Relaxed crystal structures

ReNi9Ga2 (P4/mmm), relaxed in r2SCAN:
{"group": "P4/mmm", "cell": {"a": 3.553, "c": 10.622}, "sites": [["Re", "1a", 0, 0, 0], ["Ni", "1c", 0.5, 0.5, 0], ["Ni", "2e", 0, 0.5, 0.5], ["Ni", "2h", 0.5, 0.5, 0.333], ["Ni", "4i", 0, 0.5, 0.165], ["Ga", "2g", 0, 0, 0.3386]]}

Ni3GaAl2 (P4/mmm), relaxed in r2SCAN:
{"group": "P4/mmm", "cell": {"a": 2.873, "c": 8.565}, "sites": [["Ga", "1a", 0, 0, 0], ["Al", "2g", 0, 0, 0.334], ["Ni", "2h", 0.5, 0.5, 0.1673], ["Ni", "1d", 0.5, 0.5, 0.5]]}

Ni3Be2Ga (P4/mmm), relaxed in r2SCAN:
{"group": "P4/mmm", "cell": {"a": 2.6, "c": 8.666}, "sites": [["Ga", "1a", 0, 0, 0], ["Be", "2g", 0, 0, 0.3501], ["Ni", "2h", 0.5, 0.5, 0.1983], ["Ni", "1d", 0.5, 0.5, 0.5]]}

Ni4Be2GaSi (P4/mmm), relaxed in r2SCAN:
{"group": "P4/mmm", "cell": {"a": 2.728, "c": 10.859}, "sites": [["Ga", "1a", 0, 0, 0], ["Si", "1b", 0, 0, 0.5], ["Be", "2g", 0, 0, 0.2563], ["Ni", "2h", 0.5, 0.5, 0.1438], ["Ni", "2h", 0.5, 0.5, 0.3791]]}

Ni4GaAl2Si (P4/mmm), relaxed in r2SCAN:
{"group": "P4/mmm", "cell": {"a": 2.839, "c": 11.45}, "sites": [["Ga", "1a", 0, 0, 0], ["Si", "1b", 0, 0, 0.5], ["Al", "2g", 0, 0, 0.2532], ["Ni", "2h", 0.5, 0.5, 0.1285], ["Ni", "2h", 0.5, 0.5, 0.3876]]}

Ni6Ga2Al5 (P4/mmm), relaxed in r2SCAN:
{"group": "P4/mmm", "cell": {"a": 2.852, "c": 19.783}, "sites": [["Ga", "2g", 0, 0, 0.0626], ["Ni", "2h", 0.5, 0.5, 0.1375], ["Al", "2g", 0, 0, 0.209], ["Ni", "2h", 0.5, 0.5, 0.2813], ["Al", "2g", 0, 0, 0.3544], ["Ni", "2h", 0.5, 0.5, 0.4267], ["Al", "1b", 0, 0, 0.5]]}

Mg2Ni3GaH2 (P4/mmm), relaxed in r2SCAN:
{"group": "P4/mmm", "cell": {"a": 3.046, "c": 9.025}, "sites": [["Ga", "1a", 0, 0, 0], ["Mg", "2g", 0, 0, 0.327], ["Ni", "2h", 0.5, 0.5, 0.1382], ["Ni", "1d", 0.5, 0.5, 0.5], ["H", "2h", 0.5, 0.5, 0.318]]}

MgNi2GaH (P4/mmm), relaxed in r2SCAN:
{"group": "P4/mmm", "cell": {"a": 3.037, "c": 5.805}, "sites": [["Ga", "1a", 0, 0, 0], ["Mg", "1b", 0, 0, 0.5], ["Ni", "2h", 0.5, 0.5, 0.2169], ["H", "1d", 0.5, 0.5, 0.5]]}

MgNi2GaH (P4/mmm), relaxed in LDA:
{"group": "P4/mmm", "cell": {"a": 2.988, "c": 5.758}, "sites": [["Ga", "1a", 0, 0, 0], ["Mg", "1b", 0, 0, 0.5], ["Ni", "2h", 0.5, 0.5, 0.2161], ["H", "1d", 0.5, 0.5, 0.5]]}

Mg2Ni3GaH2 (P4/mmm), relaxed in r2SCAN:
{"group": "P4/mmm", "cell": {"a": 3.074, "c": 9.133}, "sites": [["Ga", "1a", 0, 0, 0], ["Mg", "2g", 0, 0, 0.3113], ["Ni", "2h", 0.5, 0.5, 0.1375], ["Ni", "1d", 0.5, 0.5, 0.5], ["H", "2e", 0, 0.5, 0.5]]}

Mg3Ni5Ga2H3 (P4/mmm), relaxed in r2SCAN:
{"group": "P4/mmm", "cell": {"a": 3.039, "c": 14.851}, "sites": [["Ni", "1c", 0.5, 0.5, 0], ["Mg", "2g", 0, 0, 0.1056], ["H", "2h", 0.5, 0.5, 0.1106], ["Ni", "2h", 0.5, 0.5, 0.2199], ["Ga", "2g", 0, 0, 0.3039], ["Ni", "2h", 0.5, 0.5, 0.3891], ["Mg", "1b", 0, 0, 0.5], ["H", "1d", 0.5, 0.5, 0.5]]}

Mg3Ni5Ga2H3 (Pmmm), relaxed in r2SCAN:
{"group": "Pmmm", "cell": {"a": 3.131, "b": 3.006, "c": 14.656}, "sites": [["Ni", "1f", 0.5, 0.5, 0], ["H", "1e", 0, 0.5, 0], ["Mg", "2q", 0, 0, 0.1138], ["H", "2t", 0.5, 0.5, 0.1149], ["Ni", "2t", 0.5, 0.5, 0.2249], ["Ga", "2q", 0, 0, 0.3092], ["Ni", "2t", 0.5, 0.5, 0.3953], ["Mg", "1c", 0, 0, 0.5]]}

Mg3Ni5Ga2H3 (Amm2), relaxed in r2SCAN:
{"group": "Amm2", "cell": {"a": 3.17, "b": 20.925, "c": 4.183}, "sites": [["Mg", "2a", 0, 0, 0], ["Mg", "4d", 0, 0.1082, 0.5091], ["Ga", "4d", 0, 0.2017, 0.012], ["Ni", "2b", 0.5, 0, 0.5066], ["Ni", "4e", 0.5, 0.1153, -0.0006], ["Ni", "4e", 0.5, 0.2095, 0.5163], ["H", "2a", 0, 0, 0.5207], ["H", "4e", 0.5, 0.0569, 0.2414]]}
